Relaxed structures: Ba2SrRuS6

Hydrostatic pressure was applied to Ba2SrRuS6. The atoms and the lattice relaxed at each pressure.

Ba2SrRuS6 (I4/m), at 1.5 GPa, spin-polarized, relaxed in PBEsol (Quantum ESPRESSO):
{"group": "I4/m", "cell": {"a": 6.424, "c": 11.389}, "sites": [["Ba", "4d", 0, 0.5, 0.25], ["Ru", "2b", 0, 0, 0.5], ["S", "4e", 0, 0, 0.2758], ["S", "8h", 0.0934, 0.6442, 0.5], ["Sr", "2a", 0, 0, 0]]}

Ba2SrRuS6 (I4/m), at 3 GPa, spin-polarized, relaxed in PBEsol (Quantum ESPRESSO):
{"group": "I4/m", "cell": {"a": 6.384, "c": 11.301}, "sites": [["Ba", "4d", 0, 0.5, 0.25], ["Ru", "2b", 0, 0, 0.5], ["S", "4e", 0, 0, 0.2748], ["S", "8h", 0.094, 0.6441, 0.5], ["Sr", "2a", 0, 0, 0]]}

Ba2SrRuS6 (I4/m), at 4.5 GPa, spin-polarized, relaxed in PBEsol (Quantum ESPRESSO):
{"group": "I4/m", "cell": {"a": 6.348, "c": 11.222}, "sites": [["Ba", "4d", 0, 0.5, 0.25], ["Ru", "2b", 0, 0, 0.5], ["S", "4e", 0, 0, 0.2739], ["S", "8h", 0.0945, 0.644, 0.5], ["Sr", "2a", 0, 0, 0]]}
